Relaxed point defects in NaNbO3 (R3c)

Each is one defect in a periodic cell, named by the atoms that it adds and removes. Nearby atoms may have rearranged, and its site needn't be the most stable one. Unless it was free, the lattice is the bulk crystal's, which may come from another functional.

One interstitial H atom (HNa12Nb12O36, charge +1), loosely relaxed in r2SCAN:
61
Lattice="5.4884 -6.3375 -4.5884 -2.7442 7.9218 -4.5884 5.4884 6.3375 4.5884" pbc="T T T"
Nb 2.77 4.779 -6.683
O 3.92 3.539 -5.818
O 3.914 -0.478 -5.728
O 5.944 1.613 -5.723
O 1.161 4.269 -5.749
O 3.202 6.333 -5.701
Na 2.755 1.567 -5.355
Na 0.057 6.309 -5.427
Na 5.493 6.322 -5.343
Nb 8.275 7.79 -4.51
Nb 2.759 -1.579 -4.369
Nb 0.011 3.19 -4.39
Nb 5.498 3.169 -4.385
Nb 2.755 7.909 -4.391
H 4.296 -4.124 -4.321
O 4.859 -4.609 -3.662
O 7.005 -2.758 -3.484
O 2.287 0.041 -3.475
O 4.276 2.009 -3.47
O -0.436 4.812 -3.472
O 5.043 4.788 -3.476
O 1.517 6.773 -3.484
O 7.057 2.747 -3.361
O 1.56 2.758 -3.372
O 7.04 6.793 -3.446
O 4.305 7.467 -3.383
O -1.21 7.563 -3.367
O 4.314 -1.954 -3.34
Na 5.502 0.034 -3.092
Na 2.747 4.774 -3.054
Na 8.246 4.752 -3.07
Na -0.009 9.526 -3.092
Na 5.386 9.455 -2.961
Nb 2.77 1.567 -2.098
Nb 8.254 1.556 -2.082
Nb 5.517 6.306 -2.078
Nb 0.01 6.361 -2.094
Nb 2.73 11.022 -2.135
O 9.432 0.33 -1.22
O 3.958 0.396 -1.184
O 6.724 5.107 -1.203
O 1.231 5.209 -1.186
O 3.917 9.891 -1.164
O 1.158 1.121 -1.141
O 6.65 1.129 -1.117
Na 0.181 3.223 -1.105
O 3.166 3.17 -1.129
O 3.935 5.856 -1.106
O 5.917 7.901 -1.102
O 1.151 10.656 -1.124
O 3.221 12.664 -1.118
O 8.794 3.06 -0.983
Na 5.494 3.162 -0.81
Na 2.774 7.886 -0.748
Nb 2.748 4.751 0.208
O 5.041 1.621 1.133
O 2.309 6.369 1.132
O 7.036 3.595 1.158
O 4.323 4.316 1.2
O 4.281 8.386 1.165
Na 5.472 6.356 1.431

One interstitial H atom (HNa12Nb12O36, charge -1), loosely relaxed in r2SCAN:
61
Lattice="5.4884 -6.3375 -4.5884 -2.7442 7.9218 -4.5884 5.4884 6.3375 4.5884" pbc="T T T"
Nb 2.729 1.582 -8.79
H 2.694 1.577 -7.086
Nb 2.741 4.735 -6.731
O 3.875 -0.415 -5.757
O 5.893 1.619 -5.772
O 3.906 3.582 -5.77
O 1.135 4.303 -5.757
Na -0.006 6.321 -5.421
Na 5.473 6.326 -5.428
Na 2.75 1.598 -5.144
Nb 2.737 -1.569 -4.397
Nb -0.007 3.156 -4.408
Nb 5.47 3.164 -4.378
Nb 2.747 7.903 -4.395
O 4.998 -4.519 -3.624
O 6.899 6.577 -3.636
O -0.961 7.432 -3.616
O 4.303 1.964 -3.454
O 7.076 2.75 -3.453
O 7.075 -2.709 -3.434
O 4.324 -1.925 -3.425
O 2.256 0.035 -3.446
O 1.586 2.73 -3.425
O -0.433 4.746 -3.446
O 4.963 4.736 -3.445
O 1.625 6.717 -3.42
O 4.353 7.523 -3.448
Na 5.517 0.019 -3.059
Na 2.715 4.735 -3.056
Na 8.234 4.739 -3.096
Na 0.011 9.522 -3.088
Na 5.466 9.532 -3.079
Nb 2.712 1.56 -2.052
Nb 8.248 1.574 -2.071
Nb 5.517 6.339 -2.144
Nb -0.02 6.36 -2.13
Nb 2.728 11.105 -2.083
O 5.901 -1.552 -1.177
O 3.914 0.394 -1.152
O 6.618 1.17 -1.165
O 8.658 3.221 -1.167
O 1.172 5.179 -1.156
O 6.665 5.157 -1.181
O 3.879 5.904 -1.186
O 5.919 7.929 -1.172
O 3.916 9.898 -1.161
O 1.117 10.64 -1.167
O 9.392 0.439 -1.103
O 1.149 1.15 -1.093
O 3.177 3.19 -1.149
O 3.144 12.662 -1.111
Na 0.001 3.195 -0.845
Na 5.486 3.172 -0.767
Na 2.73 7.924 -0.796
Nb 2.758 4.785 0.163
O 5.047 1.605 1.113
O 7.055 3.592 1.147
O 4.353 4.338 1.141
O 2.328 6.389 1.128
O 4.311 8.322 1.14
Na 5.468 6.338 1.628

One interstitial H atom (HNa12Nb12O36, atomic moments summing to 0.7 μB), loosely relaxed in r2SCAN:
61
Lattice="5.4884 -6.3375 -4.5884 -2.7442 7.9218 -4.5884 5.4884 6.3375 4.5884" pbc="T T T"
Nb 2.739 1.573 -8.98
H 2.654 1.618 -7.124
Nb 2.74 4.75 -6.697
O 3.86 -0.403 -5.757
O 5.899 1.616 -5.762
O 3.894 3.554 -5.758
O 1.13 4.313 -5.757
Na -0.001 6.327 -5.399
Na 5.483 6.343 -5.395
Na 2.754 1.592 -5.119
Nb 2.74 -1.584 -4.399
Nb -0.002 3.164 -4.4
Nb 5.476 3.173 -4.391
Nb 2.746 7.913 -4.384
O 5.019 -4.644 -3.551
O 6.985 6.663 -3.558
O -0.431 4.769 -3.456
O 5.008 4.77 -3.464
O -1.063 7.466 -3.546
O 7.06 -2.743 -3.434
O 4.34 -1.988 -3.447
O 2.299 0.022 -3.439
O 4.306 1.991 -3.431
O 1.589 2.736 -3.427
O 7.076 2.746 -3.45
O 1.593 6.739 -3.426
O 4.351 7.51 -3.443
Na 5.489 0.007 -3.059
Na 2.728 4.749 -3.056
Na 8.235 4.745 -3.081
Na 0 9.513 -3.069
Na 5.473 9.521 -3.074
Nb 2.74 1.574 -2.067
Nb 8.227 1.583 -2.1
Nb -0.011 6.341 -2.105
Nb 5.489 6.333 -2.109
Nb 2.734 11.085 -2.101
O 5.909 -1.562 -1.16
O 9.407 0.416 -1.165
O 6.623 1.155 -1.159
O 8.661 3.204 -1.171
O 1.162 5.166 -1.151
O 6.66 5.157 -1.17
O 3.877 5.914 -1.164
O 5.946 7.936 -1.172
O 3.916 9.911 -1.162
O 1.126 10.659 -1.158
O 3.911 0.4 -1.138
O 1.127 1.155 -1.145
O 3.169 3.194 -1.147
Na -0.004 3.179 -0.818
Na 5.487 3.171 -0.772
Na 2.729 7.93 -0.787
Nb 2.741 4.763 0.193
O 5.046 1.615 1.125
O 7.05 3.583 1.133
O 4.341 4.331 1.141
O 2.302 6.379 1.124
O 4.301 8.331 1.125
Na 5.483 6.344 1.531
O 5.912 4.774 3.419
